Relaxed structures from a DFT study of interstitial H in a stack of monoclinic HfO2(010) between TiN(001) electrodes with 3.7 more O per nm²

They can include metastable forms and reference structures, such as a clean host or a free molecule. Learned potentials proposed many of the starting structures, and made any amorphous part.

A periodic cell (HHf56N60O120Ti60), relaxed in r2SCAN:
297
Lattice="10.59 0 0 3.6134 10.0883 0 -0.6001 1.0899 30.2853" pbc="T T T"
N 8.746 0.36 0.063
N 4.666 1.217 0.106
N 11.133 2.067 0.102
N 7.015 2.896 0.105
N 2.925 3.757 0.076
N 9.389 4.549 0.132
N 11.787 6.221 0.081
N 7.652 7.098 0.095
N 3.514 7.977 0.07
N 10.008 8.756 0.139
N 5.901 9.666 0.1
N 5.295 5.445 0.161
N 6.717 0.796 2.119
N 2.6 1.645 2.111
N 9.081 2.474 2.115
N 4.965 3.317 2.118
N 11.454 4.157 2.121
N 7.335 4.999 2.148
N 3.231 5.854 2.119
N 9.705 6.662 2.118
N 5.594 7.544 2.108
N 12.065 8.35 2.11
N 7.962 9.203 2.142
N 3.841 10.053 2.107
Ti 8.773 0.363 2.165
Ti 4.661 1.202 2.185
Ti 11.133 2.063 2.163
Ti 7.024 2.909 2.189
Ti 2.907 3.75 2.174
Ti 9.396 4.565 2.187
Ti 5.29 5.435 2.197
Ti 11.765 6.242 2.186
Ti 7.648 7.103 2.192
Ti 3.531 7.968 2.178
Ti 10.011 8.768 2.19
Ti 5.9 9.642 2.176
Ti 4.967 3.316 4.247
Ti 5.595 7.536 4.24
Ti 12.066 8.368 4.246
N 8.771 0.375 4.27
Ti 6.72 0.79 4.27
N 4.659 1.218 4.269
Ti 2.598 1.645 4.266
N 11.137 2.06 4.268
Ti 9.088 2.468 4.251
N 7.028 2.895 4.276
N 2.916 3.746 4.261
Ti 11.456 4.155 4.29
N 9.396 4.572 4.275
Ti 7.337 4.987 4.297
N 5.283 5.425 4.274
Ti 3.231 5.851 4.271
N 11.761 6.262 4.27
Ti 9.7 6.672 4.266
N 7.648 7.099 4.266
N 3.536 7.952 4.263
N 10.016 8.778 4.277
Ti 7.964 9.207 4.291
N 5.904 9.629 4.262
Ti 3.844 10.056 4.283
Ti 2.921 3.756 6.349
Ti 5.284 5.42 6.348
Ti 7.643 7.087 6.343
Ti 5.908 9.614 6.349
Ti 8.774 0.373 6.375
N 6.718 0.79 6.426
Ti 4.658 1.233 6.354
N 2.602 1.639 6.418
Ti 0.545 2.072 6.372
N 9.091 2.471 6.427
Ti 7.034 2.882 6.362
N 4.97 3.32 6.395
N 11.457 4.173 6.427
Ti 9.4 4.555 6.361
N 7.338 4.98 6.431
N 3.226 5.862 6.42
Ti 11.756 6.282 6.354
N 9.701 6.67 6.42
N 5.597 7.524 6.389
Ti 3.534 7.959 6.351
N 12.067 8.367 6.414
Ti 10.026 8.773 6.365
N 7.967 9.206 6.421
N 3.85 10.05 6.421
N 8.774 0.369 8.436
N 4.653 1.217 8.431
N 7.033 2.858 8.432
N 2.924 3.767 8.398
N 5.279 5.426 8.446
N 7.638 7.078 8.38
N 3.542 7.975 8.4
N 5.916 9.627 8.431
N 0.572 2.074 8.47
N 9.418 4.546 8.47
N 11.733 6.303 8.458
N 10.007 8.767 8.458
Ti 6.758 0.854 8.586
Ti 2.573 1.592 8.557
Ti 4.865 3.334 8.644
Ti 11.515 4.239 8.595
Ti 7.304 4.901 8.59
Ti 3.265 5.947 8.581
Ti 9.64 6.615 8.581
Ti 5.705 7.506 8.642
Ti 7.99 9.254 8.557
Ti 3.823 9.97 8.586
Ti 9.184 2.488 8.706
Ti 11.971 8.351 8.735
O 4.801 3.255 10.443
O 5.813 7.596 10.443
O 2.381 1.498 10.533
O 1.255 4.258 10.521
O 7.301 4.497 10.488
O 3.221 6.396 10.458
O 9.267 6.643 10.465
O 8.188 9.338 10.513
O 3.602 9.827 10.539
O 7.01 0.95 10.561
O 9.45 2.263 10.583
O 11.701 8.563 10.608
Hf 0.8 2.49 11.467
Hf 6.379 2.726 11.473
Hf 4.237 8.05 11.508
Hf 9.773 8.352 11.486
Hf 12.42 10.47 11.66
Hf 7.116 10.483 11.894
Hf 2.558 5.283 12.007
Hf 8.081 5.603 11.982
O 5.065 1.505 12.568
O 10.27 1.429 12.781
O 4.128 6.536 12.804
O 5.64 9.181 12.764
O 9.536 6.818 12.858
O 10.979 9.282 12.942
O 7.673 1.714 13.004
O 1.144 3.952 12.987
O 6.54 4.108 12.974
O 9.106 4.28 13.042
O 2.963 9.052 12.959
O 2.296 1.61 13.092
O 3.761 4.095 13.078
O 8.339 9.159 13.052
O 12.147 6.531 13.178
O 6.852 6.613 13.153
Hf 5.249 5.382 14.02
Hf 10.56 5.452 14.043
Hf 4.4 10.415 14.051
Hf 9.732 10.512 14.07
Hf 2.581 3.159 14.506
Hf 7.931 3.215 14.483
Hf 7.071 8.176 14.465
Hf 12.335 8.227 14.483
O 0.924 2.047 15.189
O 6.23 2.12 15.165
O 5.419 7.091 15.164
O 10.716 7.125 15.251
O 9.343 4.556 15.543
O 3.179 9.546 15.494
O 5.851 9.572 15.495
O 8.5 9.6 15.533
O 1.385 4.546 15.557
O 4.052 4.507 15.555
O 6.705 4.557 15.576
O 11.136 9.614 15.577
O 3.576 2.026 15.838
O 2.752 7.069 15.808
O 8.862 2.069 15.86
O 8.037 7.123 15.867
Hf 5.25 3.15 16.634
Hf 10.545 3.15 16.594
Hf 4.426 8.162 16.588
Hf 9.716 8.225 16.622
Hf 2.646 5.433 17.056
Hf 7.945 5.434 17.07
Hf 7.068 10.459 17.059
Hf 12.435 10.49 17.184
O -0.018 1.405 17.632
O 4.385 6.431 17.702
O 5.089 1.463 17.784
O 9.637 6.509 17.765
O 1.199 4.039 18.084
O 6.48 4.08 18.1
O 3.11 8.844 18.055
O 5.677 9.068 18.064
O 10.961 9.108 18.114
O 3.834 4.009 18.163
O 9.149 4.036 18.163
O 8.316 9.084 18.151
O 7.626 1.625 18.314
O 2.492 1.422 18.5
O 7.001 6.501 18.504
O 12.296 6.502 18.492
H 12.814 10.448 19.119
Hf 5.27 5.419 19.2
Hf 10.591 5.444 19.199
Hf 4.329 10.427 19.193
Hf 9.72 10.497 19.187
Hf 2.555 3.123 19.61
Hf 7.848 3.173 19.625
Hf 7.03 8.223 19.616
Hf 12.363 8.285 19.607
O 0.819 2.071 20.312
O 5.341 7.122 20.334
O 10.648 7.158 20.33
O 6.152 2.093 20.359
O 1.347 4.515 20.748
O 4.003 4.54 20.674
O 9.304 4.564 20.683
O 5.807 9.578 20.736
O 8.454 9.608 20.665
O 6.649 4.545 20.768
O 3.218 9.521 20.777
O 11.095 9.621 20.759
O 3.493 2.092 21.093
O 8.811 2.087 21.054
O 2.691 7.111 21.06
O 7.987 7.145 21.07
Hf 10.504 3.149 21.766
Hf 5.2 3.166 21.791
Hf 4.4 8.158 21.783
Hf 9.686 8.206 21.76
Hf 2.608 5.414 22.194
Hf 7.923 5.455 22.21
Hf 7.057 10.455 22.199
Hf 12.378 10.473 22.217
O -0.144 1.47 22.982
O 5.111 1.493 22.983
O 4.292 6.479 22.98
O 9.606 6.52 22.968
O 1.182 3.997 23.29
O 3.813 4.013 23.302
O 6.466 4.033 23.32
O 9.141 4.067 23.319
O 5.634 9.049 23.27
O 2.987 9.079 23.323
O 8.283 9.088 23.262
O 10.95 9.068 23.271
O 7.78 1.505 23.59
O 1.618 6.491 23.596
O 6.936 6.501 23.634
O 2.47 1.401 23.678
Hf 9.75 10.459 24.307
Hf 5.263 5.421 24.367
Hf 10.584 5.41 24.364
Hf 4.4 10.387 24.373
Hf 2.598 3.096 24.779
Hf 7.916 3.202 24.778
Hf 7.086 8.225 24.803
Hf 12.368 8.169 24.799
O 6.412 1.925 25.709
O 5.486 7 25.653
O 10.768 7.093 25.653
O 8.568 9.522 25.733
O 1.039 1.809 25.836
O 3.993 4.449 25.778
O 3.229 9.328 25.822
O 11.186 9.675 25.835
O 1.348 4.333 25.896
O 9.361 4.564 25.861
O 5.797 9.504 25.86
O 9.033 2.096 26.033
O 2.793 6.79 25.981
O 8.206 7.074 26.016
O 6.687 4.436 26.06
O 3.646 2.015 26.273
Hf 9.767 8.347 26.822
Hf 5.213 3.124 26.936
Hf 4.26 7.99 26.855
Hf 10.497 3.146 27.173
Hf 8.1 5.569 27.329
Hf 7.933 1.036 27.369
Hf 2.552 5.254 27.36
Hf 5.938 10.881 27.375
O 9.868 1.266 28.24
O 11.206 5.055 28.219
O 6.339 2.018 28.285
O 1.712 2.59 28.264
O 8.721 3.78 28.279
O 4.15 4.275 28.314
O 5.031 9.106 28.341
O 11.079 9.354 28.299
O 6.515 6.027 28.377
O 3.068 6.965 28.367
O 9.104 7.228 28.364
O 7.529 10.35 28.38
Ti 10.946 5.264 30.099
Ti 3.149 11.125 30.13
Ti 1.961 2.674 30.241
Ti 8.506 3.642 30.242
Ti 6.626 6.109 30.183
Ti 9.066 7.669 30.248
Ti 5.027 8.709 30.243
Ti 11.407 9.374 30.233
Ti 7.466 10.279 30.182
Ti 6.145 1.93 30.269
Ti 4.344 4.359 30.271
Ti 2.69 6.997 30.251

A periodic cell (HHf56N60O120Ti60), relaxed in r2SCAN:
297
Lattice="10.59 0 0 3.6134 10.0883 0 -0.6001 1.0899 30.2853" pbc="T T T"
N 2.931 3.76 0.045
N 4.676 1.218 0.087
N 11.141 2.07 0.108
N 7.025 2.885 0.092
N 9.387 4.546 0.111
N 11.792 6.212 0.089
N 7.658 7.094 0.097
N 3.529 7.962 0.08
N 10.012 8.752 0.124
N 5.923 9.672 0.052
N 5.305 5.44 0.164
Ti 8.772 0.362 2.132
N 6.724 0.791 2.111
N 2.607 1.647 2.119
Ti 11.138 2.067 2.15
N 9.085 2.465 2.121
N 4.972 3.313 2.119
N 11.457 4.153 2.123
N 7.341 4.994 2.148
N 3.237 5.848 2.129
N 9.709 6.66 2.122
N 5.6 7.543 2.112
N 12.069 8.35 2.116
N 7.967 9.204 2.137
N 3.85 10.051 2.105
Ti 4.676 1.2 2.168
Ti 7.024 2.901 2.18
Ti 2.918 3.745 2.173
Ti 9.394 4.556 2.181
Ti 5.299 5.429 2.202
Ti 11.767 6.241 2.186
Ti 7.652 7.102 2.194
Ti 3.543 7.955 2.177
Ti 10.008 8.77 2.18
Ti 5.913 9.649 2.166
Ti 4.969 3.311 4.246
Ti 5.596 7.54 4.236
Ti 12.068 8.373 4.239
N 8.773 0.374 4.263
Ti 6.722 0.789 4.266
N 4.66 1.217 4.269
Ti 2.598 1.646 4.271
N 11.138 2.06 4.274
Ti 9.088 2.463 4.265
N 7.028 2.892 4.275
N 2.916 3.744 4.266
Ti 11.456 4.15 4.296
N 9.396 4.57 4.272
Ti 7.337 4.983 4.301
N 5.285 5.423 4.274
Ti 3.232 5.85 4.276
N 11.762 6.262 4.269
Ti 9.702 6.673 4.26
N 7.649 7.1 4.264
N 3.538 7.952 4.266
N 10.018 8.779 4.271
Ti 7.965 9.212 4.291
N 5.906 9.631 4.263
Ti 3.846 10.06 4.272
Ti 5.282 5.421 6.345
Ti 7.635 7.094 6.337
Ti 8.771 0.366 6.388
N 6.714 0.788 6.419
Ti 4.645 1.234 6.37
N 2.597 1.643 6.427
Ti 0.549 2.073 6.405
N 9.084 2.472 6.431
Ti 7.021 2.875 6.372
N 4.967 3.319 6.4
Ti 2.926 3.755 6.358
N 11.454 4.174 6.421
Ti 9.39 4.568 6.361
N 7.334 4.98 6.426
N 3.225 5.863 6.416
Ti 11.757 6.283 6.352
N 9.697 6.675 6.409
N 5.593 7.529 6.389
Ti 3.539 7.966 6.356
N 12.067 8.37 6.413
Ti 10.016 8.778 6.364
N 7.961 9.21 6.419
Ti 5.91 9.621 6.358
N 3.848 10.057 6.416
N 8.769 0.364 8.429
N 2.922 3.771 8.413
N 5.276 5.428 8.442
N 11.73 6.313 8.448
N 7.63 7.083 8.375
N 3.546 7.976 8.423
N 5.909 9.637 8.445
N 4.646 1.216 8.452
N 7.012 2.853 8.48
Ti 11.493 4.261 8.546
N 9.405 4.561 8.457
N 10.003 8.764 8.485
Ti 6.738 0.822 8.569
Ti 2.571 1.609 8.556
N 0.557 2.098 8.598
Ti 9.137 2.494 8.597
Ti 7.3 4.924 8.565
Ti 3.266 5.937 8.561
Ti 9.639 6.631 8.554
Ti 5.694 7.505 8.634
Ti 7.973 9.249 8.556
Ti 3.826 9.981 8.564
Ti 4.877 3.332 8.652
Ti 11.984 8.345 8.684
O 9.268 6.663 10.446
O 5.801 7.574 10.444
O 4.858 3.272 10.459
O 11.784 4.327 10.511
O 7.315 4.557 10.477
O 3.22 6.353 10.454
O 8.157 9.312 10.513
O 3.613 9.867 10.542
O 6.971 0.826 10.573
O 2.362 1.555 10.613
O 9.24 2.267 10.577
O 11.767 8.54 10.605
Hf 0.623 2.509 11.201
Hf 6.504 2.725 11.359
Hf 9.807 8.384 11.401
Hf 4.2 8.027 11.451
Hf 12.425 10.433 11.62
Hf 7.128 10.51 11.882
Hf 2.564 5.215 11.981
Hf 8.101 5.646 11.959
O 5.144 1.493 12.482
O 10.388 1.43 12.692
O 4.143 6.519 12.776
O 9.592 6.812 12.813
O 5.641 9.139 12.752
O 6.545 4.079 12.944
O 10.992 9.254 12.932
O 7.724 1.689 13.008
O 1.164 3.869 12.953
O 9.109 4.28 13.005
O 2.975 9.049 12.962
O 8.351 9.154 13.048
O 3.775 4.067 13.095
O 12.191 6.477 13.193
O 6.871 6.596 13.19
O 2.526 1.434 13.37
Hf 5.249 5.377 13.981
Hf 10.574 5.424 13.995
Hf 4.437 10.42 14.008
Hf 9.725 10.528 13.986
Hf 7.911 3.229 14.427
Hf 7.046 8.214 14.424
Hf 12.326 8.207 14.429
Hf 2.573 3.136 14.492
O 6.201 2.132 15.12
O 0.884 2.033 15.218
O 5.376 7.111 15.166
O 10.7 7.117 15.215
O 9.332 4.54 15.518
O 3.176 9.562 15.499
O 5.845 9.566 15.534
O 8.501 9.625 15.52
O 11.136 9.611 15.541
O 1.364 4.542 15.562
O 4.038 4.541 15.557
O 6.69 4.564 15.565
O 3.553 2.079 15.938
O 8.815 2.076 15.876
O 2.71 7.11 15.862
O 8.019 7.152 15.856
Hf 10.53 3.138 16.593
Hf 5.244 3.152 16.595
Hf 4.407 8.17 16.572
Hf 9.719 8.223 16.583
Hf 2.639 5.415 17.027
Hf 7.949 5.462 17.01
Hf 7.125 10.446 17.028
Hf 12.404 10.465 17.037
O 5.229 1.434 17.738
O 4.34 6.487 17.741
O 9.651 6.502 17.739
O 10.479 1.435 17.765
O 1.192 4.026 18.092
O 6.491 4.044 18.089
O 9.126 4.057 18.142
O 5.688 9.06 18.059
O 10.977 9.098 18.084
O 3.848 4.029 18.165
O 3.03 9.063 18.157
O 8.33 9.069 18.154
O 2.564 1.424 18.51
O 7.875 1.456 18.537
O 6.997 6.476 18.496
O 12.293 6.469 18.511
Hf 5.252 5.435 19.197
Hf 10.566 5.416 19.19
Hf 4.488 10.427 19.171
Hf 9.75 10.469 19.207
Hf 2.566 3.156 19.621
Hf 7.789 3.261 19.555
Hf 7.054 8.198 19.616
Hf 12.333 8.189 19.626
H 9.27 1.451 20.237
O 0.837 2.077 20.327
O 6.165 2.117 20.327
O 5.316 7.143 20.319
O 10.61 7.125 20.326
O 9.283 4.466 20.678
O 3.99 4.556 20.67
O 3.168 9.61 20.673
O 5.822 9.574 20.729
O 8.468 9.588 20.66
O 1.346 4.533 20.77
O 6.634 4.571 20.753
O 11.117 9.574 20.768
O 8.863 1.967 20.951
O 3.486 2.102 21.09
O 2.676 7.141 21.095
O 7.979 7.122 21.072
Hf 5.195 3.169 21.793
Hf 10.57 3.171 21.828
Hf 4.388 8.188 21.782
Hf 9.669 8.19 21.79
Hf 2.624 5.419 22.244
Hf 7.913 5.443 22.248
Hf 7.064 10.463 22.215
Hf 12.37 10.363 22.311
O 5.141 1.453 22.894
O -0.14 1.44 22.962
O 4.326 6.482 22.952
O 9.615 6.489 22.96
O 1.199 4.005 23.298
O 3.826 4.008 23.308
O 9.151 4.029 23.308
O 6.482 4.052 23.281
O 2.996 9.045 23.333
O 10.955 9.046 23.29
O 5.629 9.06 23.26
O 8.281 9.075 23.262
O 7.808 1.503 23.55
O 1.63 6.496 23.627
O 2.493 1.408 23.693
O 6.958 6.502 23.658
Hf 9.737 10.48 24.329
Hf 5.279 5.407 24.391
Hf 10.59 5.411 24.406
Hf 4.42 10.393 24.411
Hf 2.612 3.088 24.849
Hf 7.889 3.194 24.814
Hf 7.075 8.239 24.842
Hf 12.344 8.168 24.872
O 6.196 2.089 25.447
O 5.453 7.022 25.628
O 10.72 7.129 25.652
O 8.546 9.552 25.725
O 0.997 1.84 25.822
O 3.985 4.461 25.778
O 3.223 9.328 25.837
O 1.34 4.361 25.896
O 9.349 4.563 25.854
O 5.787 9.542 25.882
O 11.16 9.747 25.869
O 2.735 6.79 26.03
O 8.918 2.087 26.117
O 6.693 4.473 26.064
O 8.179 7.101 26.052
O 3.58 2.031 26.342
Hf 5.208 3.11 26.941
Hf 4.233 7.959 26.879
Hf 9.754 8.41 26.851
Hf 10.496 3.181 27.209
Hf 2.519 5.214 27.449
Hf 8.139 5.591 27.381
Hf 5.827 10.889 27.476
Hf 8.099 1.02 27.626
O 10.076 1.263 28.242
O 6.357 1.969 28.206
O 1.755 2.712 28.245
O 11.141 5.071 28.219
O 8.713 3.737 28.274
O 4.183 4.295 28.314
O 5.021 9.054 28.349
O 11.138 9.29 28.309
O 6.532 6.037 28.377
O 3.067 6.942 28.384
O 9.11 7.265 28.371
O 7.477 10.338 28.363
Ti 10.936 5.268 30.15
N 8.164 1.427 30.221
Ti 6.639 6.108 30.192
Ti 7.457 10.281 30.173
Ti 3.198 11.12 30.229
Ti 6.148 1.914 30.267
Ti 1.983 2.705 30.259
Ti 8.506 3.63 30.26
Ti 4.363 4.363 30.274
Ti 2.693 6.981 30.276
Ti 9.067 7.677 30.27
Ti 5.034 8.688 30.266
Ti 11.431 9.352 30.278

A periodic cell (HHf56N60O120Ti60), relaxed in r2SCAN:
297
Lattice="10.59 0 0 3.6134 10.0883 0 -0.6001 1.0899 30.2853" pbc="T T T"
N 4.673 1.221 0.087
N 11.139 2.073 0.112
N 7.023 2.887 0.095
N 2.929 3.761 0.056
N 9.387 4.548 0.117
N 11.792 6.212 0.091
N 7.656 7.096 0.098
N 3.527 7.964 0.083
N 10.01 8.752 0.125
N 5.921 9.673 0.056
N 5.302 5.442 0.166
Ti 8.77 0.362 2.133
N 6.722 0.792 2.112
N 2.605 1.647 2.121
N 9.084 2.466 2.124
N 4.971 3.314 2.121
N 11.456 4.154 2.127
N 3.236 5.848 2.131
N 9.708 6.661 2.123
N 5.599 7.544 2.113
N 12.068 8.35 2.117
N 7.965 9.205 2.138
N 3.848 10.052 2.107
Ti 4.675 1.2 2.169
Ti 11.137 2.068 2.151
Ti 7.022 2.902 2.182
Ti 2.917 3.746 2.176
Ti 9.394 4.557 2.184
N 7.339 4.995 2.151
Ti 5.298 5.43 2.203
Ti 11.766 6.242 2.187
Ti 7.651 7.104 2.195
Ti 3.543 7.955 2.178
Ti 10.007 8.769 2.18
Ti 5.912 9.649 2.167
Ti 4.968 3.309 4.249
Ti 5.596 7.538 4.239
Ti 12.067 8.371 4.242
N 8.772 0.373 4.265
Ti 6.722 0.787 4.267
N 4.66 1.216 4.27
Ti 2.597 1.645 4.274
N 11.137 2.059 4.277
Ti 9.087 2.462 4.268
N 7.027 2.891 4.277
N 2.916 3.743 4.269
Ti 11.456 4.149 4.3
N 9.395 4.569 4.274
Ti 7.337 4.982 4.302
N 5.284 5.422 4.275
Ti 3.232 5.849 4.278
N 11.761 6.26 4.27
Ti 9.701 6.671 4.262
N 7.649 7.099 4.265
N 3.538 7.951 4.266
N 10.017 8.777 4.272
Ti 7.964 9.211 4.292
N 5.905 9.63 4.264
Ti 3.845 10.058 4.273
Ti 5.282 5.416 6.345
Ti 7.635 7.09 6.337
Ti 8.772 0.364 6.389
N 6.714 0.784 6.42
Ti 4.644 1.232 6.372
N 2.597 1.64 6.429
Ti 0.549 2.069 6.41
N 9.084 2.468 6.433
Ti 7.02 2.871 6.373
N 4.968 3.315 6.403
Ti 2.927 3.75 6.36
N 11.454 4.17 6.423
Ti 9.389 4.565 6.362
N 7.334 4.977 6.428
N 3.225 5.859 6.417
Ti 11.756 6.278 6.353
N 9.697 6.672 6.409
N 5.593 7.526 6.39
Ti 3.54 7.963 6.357
N 12.067 8.366 6.414
Ti 10.015 8.774 6.365
N 7.962 9.207 6.42
Ti 5.911 9.619 6.359
N 3.848 10.054 6.417
N 8.77 0.359 8.428
N 2.923 3.768 8.416
N 5.277 5.424 8.442
N 11.732 6.307 8.448
N 7.631 7.079 8.374
N 3.547 7.971 8.425
N 5.91 9.633 8.446
N 4.647 1.211 8.455
N 7.012 2.848 8.486
Ti 11.493 4.258 8.543
N 9.405 4.556 8.457
N 10.003 8.759 8.487
Ti 6.737 0.814 8.567
Ti 2.574 1.605 8.556
N 0.557 2.094 8.611
Ti 9.133 2.489 8.593
Ti 7.302 4.922 8.564
Ti 3.267 5.93 8.557
Ti 9.639 6.626 8.551
Ti 5.694 7.5 8.63
Ti 7.973 9.243 8.553
Ti 3.828 9.976 8.563
Ti 4.88 3.329 8.653
Ti 11.987 8.338 8.675
O 9.269 6.652 10.444
O 5.803 7.567 10.441
O 4.867 3.272 10.463
O 11.784 4.32 10.512
O 7.321 4.554 10.478
O 3.222 6.339 10.453
O 8.159 9.3 10.512
O 3.617 9.859 10.541
O 6.973 0.81 10.573
O 2.367 1.549 10.622
O 9.225 2.258 10.579
O 11.776 8.529 10.6
Hf 0.617 2.496 11.177
Hf 6.517 2.716 11.348
Hf 4.199 8.011 11.442
Hf 9.814 8.372 11.391
Hf 12.429 10.417 11.612
Hf 7.136 10.495 11.877
Hf 2.576 5.186 11.973
Hf 8.113 5.633 11.961
O 5.155 1.478 12.469
O 10.407 1.414 12.68
O 5.649 9.127 12.748
O 4.152 6.501 12.771
O 9.61 6.791 12.808
O 6.556 4.063 12.947
O 10.999 9.237 12.918
O 7.737 1.67 13.016
O 1.177 3.847 12.952
O 9.114 4.26 13.013
O 2.985 9.033 12.959
O 8.36 9.138 13.047
O 3.785 4.047 13.098
O 12.199 6.449 13.185
O 6.884 6.582 13.192
O 2.556 1.408 13.394
Hf 5.256 5.363 13.978
Hf 10.582 5.395 13.995
Hf 4.458 10.412 13.994
Hf 9.731 10.518 13.972
Hf 7.909 3.214 14.43
Hf 7.059 8.199 14.427
Hf 12.332 8.164 14.398
Hf 2.585 3.122 14.497
O 6.193 2.127 15.104
O 0.872 2.029 15.207
O 5.382 7.102 15.158
O 10.702 7.096 15.209
O 9.338 4.514 15.53
O 3.189 9.551 15.491
O 5.858 9.555 15.541
O 8.513 9.61 15.52
O 11.152 9.585 15.501
O 1.374 4.532 15.559
O 4.049 4.533 15.555
O 6.699 4.554 15.574
O 8.781 2.065 15.927
O 2.719 7.107 15.86
O 8.018 7.136 15.868
O 3.558 2.079 15.966
Hf 10.541 3.127 16.61
Hf 5.269 3.153 16.608
Hf 4.432 8.152 16.58
Hf 9.725 8.207 16.577
Hf 12.46 10.385 16.937
Hf 2.654 5.403 17.021
Hf 7.961 5.435 17.032
Hf 7.138 10.438 17.028
O 5.317 1.408 17.709
O 10.504 1.401 17.731
O 4.363 6.469 17.732
O 9.661 6.495 17.733
O 1.215 4.023 18.082
O 6.529 4.019 18.108
O 3.036 9.043 18.139
O 5.69 9.058 18.064
O 10.981 9.137 18.052
O 3.872 4.019 18.163
O 9.154 4.044 18.184
O 8.331 9.059 18.168
O 2.608 1.409 18.527
O 1.718 6.476 18.497
O 7.012 6.465 18.51
O 8.021 1.393 18.661
Hf 5.267 5.419 19.199
Hf 10.592 5.428 19.193
Hf 4.488 10.441 19.185
Hf 9.706 10.437 19.239
H 8.6 1.125 19.401
Hf 2.583 3.153 19.628
Hf 7.038 8.189 19.629
Hf 12.345 8.187 19.626
Hf 7.856 3.325 19.693
O 0.864 2.087 20.31
O 6.164 2.135 20.294
O 5.307 7.139 20.314
O 10.611 7.157 20.312
O 3.171 9.599 20.645
O 3.999 4.551 20.669
O 9.294 4.58 20.697
O 5.818 9.573 20.741
O 8.459 9.598 20.666
O 11.12 9.613 20.725
O 1.349 4.54 20.751
O 6.641 4.596 20.785
O 8.826 2.098 21.033
O 3.493 2.104 21.103
O 2.672 7.134 21.087
O 7.969 7.148 21.099
Hf 5.202 3.165 21.8
Hf 10.526 3.156 21.788
Hf 4.372 8.195 21.788
Hf 9.678 8.204 21.804
Hf 2.615 5.41 22.242
Hf 7.058 10.465 22.228
Hf 12.381 10.484 22.241
Hf 7.916 5.477 22.285
O 5.158 1.45 22.884
O -0.114 1.465 22.953
O 4.316 6.488 22.956
O 9.615 6.523 22.975
O 1.194 4.01 23.287
O 3.827 4.007 23.308
O 6.479 4.066 23.296
O 9.15 4.067 23.334
O 2.987 9.089 23.296
O 5.623 9.062 23.267
O 8.278 9.085 23.27
O 10.958 9.085 23.257
O 7.822 1.51 23.601
O 1.626 6.506 23.609
O 2.505 1.406 23.706
O 6.947 6.522 23.681
Hf 9.747 10.489 24.334
Hf 5.269 5.42 24.398
Hf 10.595 5.41 24.403
Hf 4.41 10.399 24.402
Hf 2.602 3.096 24.842
Hf 7.886 3.207 24.822
Hf 12.337 8.198 24.829
Hf 7.071 8.257 24.855
O 6.181 2.105 25.449
O 5.447 7.031 25.642
O 10.72 7.148 25.631
O 8.548 9.562 25.733
O 0.987 1.851 25.819
O 3.974 4.472 25.78
O 3.211 9.345 25.814
O 1.335 4.371 25.893
O 9.353 4.576 25.868
O 5.774 9.552 25.885
O 11.158 9.755 25.869
O 2.725 6.812 26.015
O 8.911 2.104 26.134
O 6.687 4.484 26.078
O 8.175 7.112 26.06
O 3.568 2.043 26.346
Hf 9.76 8.41 26.846
Hf 5.201 3.115 26.944
Hf 4.216 7.98 26.869
Hf 10.493 3.189 27.209
Hf 2.521 5.236 27.427
Hf 8.13 5.595 27.377
Hf 5.823 10.899 27.475
Hf 8.095 1.025 27.63
O 10.072 1.263 28.246
O 6.353 1.975 28.209
O 11.151 5.079 28.222
O 1.746 2.711 28.252
O 8.715 3.749 28.284
O 4.173 4.308 28.314
O 5.013 9.06 28.349
O 11.139 9.291 28.311
O 6.529 6.042 28.386
O 3.062 6.955 28.38
O 9.115 7.266 28.372
O 7.471 10.344 28.365
Ti 10.937 5.271 30.144
N 8.161 1.429 30.222
Ti 6.638 6.11 30.195
Ti 7.454 10.282 30.173
Ti 3.196 11.121 30.23
Ti 6.146 1.917 30.268
Ti 1.981 2.707 30.259
Ti 8.505 3.633 30.261
Ti 4.359 4.366 30.27
Ti 2.693 6.983 30.275
Ti 9.067 7.678 30.265
Ti 5.032 8.69 30.261
Ti 11.429 9.353 30.277
